Relaxed structures from a DFT study of these cases:
- solid Ga(C8H20N3)H2 (C8H20N3 has SMILES CN(C)CC[N-]CCN(C)C); molecular crystal, 4 formula units per primitive cell
- gaseous Ga(C8H20N3)H2 (C8H20N3 has SMILES CN(C)CC[N-]CCN(C)C); 4 formula units per primitive cell

They can include metastable forms, forms that only their symmetry keeps from distorting, and reference structures, such as a clean host or a free molecule. Many lattices were held, and may come from another functional.

The crystal (Ga(C8H20N3)H2), relaxed in rev-vdW-DF2 with the lattice free:
{"group": "Pbcn", "cell": {"a": 10.859, "b": 11.593, "c": 9.387}, "sites": [["C", "8d", 0.0435, 0.2663, 0.9303], ["C", "8d", 0.0873, 0.1, 0.1691], ["C", "8d", 0.1823, 0.1828, 0.1055], ["C", "8d", 0.213, 0.3788, 0.0219], ["Ga", "4c", 0, 0.3299, 0.25], ["H", "8d", 0.0004, 0.3474, 0.8951], ["H", "8d", 0.0293, 0.2048, 0.5407], ["H", "8d", 0.0429, 0.0479, 0.0825], ["H", "8d", 0.0982, 0.2298, 0.8411], ["H", "8d", 0.105, 0.398, 0.3327], ["H", "8d", 0.138, 0.0358, 0.2359], ["H", "8d", 0.1655, 0.4568, 0.9836], ["H", "8d", 0.2212, 0.15, 0.4387], ["H", "8d", 0.2357, 0.1, 0.6195], ["H", "8d", 0.2358, 0.1419, 0.0185], ["H", "8d", 0.2476, 0.2093, 0.1895], ["N", "4c", 0, 0.1649, 0.25], ["N", "8d", 0.1217, 0.2893, 0.0546]]}

A free molecule (8 C, 1 Ga, 22 H and 3 N atoms), relaxed in rev-vdW-DF2:
34
pbc="F F F"
H -1.29 1.688 2.051
H -0.033 2.619 1.212
H -1.659 2.292 -0.846
H -2.686 1.051 -0.102
H 1.999 -1.437 2.564
H 3.123 -0.113 3.032
H 3.376 -1.024 1.507
H 3.049 2.02 1.625
H 3.331 0.963 0.197
H 1.914 2.04 0.228
H -1.76 -1.727 -3.589
H -0.604 -2.717 -2.639
H -0.064 -1.175 -3.354
H -3.278 -1.712 -1.532
H -2.026 -2.725 -0.73
H -2.538 -1.197 0.027
H 1.072 1.514 3.08
H 0.201 -0.022 2.769
H -2.564 0.501 -2.471
H -0.804 0.836 -2.522
H 0.33 -2.052 0.581
H 1.585 -0.533 -1.363
N -0.597 0.806 0.244
C -0.37 1.572 1.429
C -1.688 1.206 -0.588
C 2.613 -0.61 2.183
C 2.56 1.402 0.845
C -0.91 -1.689 -2.878
C -2.345 -1.693 -0.933
C 0.672 0.85 2.286
C -1.615 0.423 -1.901
N 1.763 0.324 1.442
N -1.27 -0.99 -1.643
Ga 0.512 -0.691 -0.209
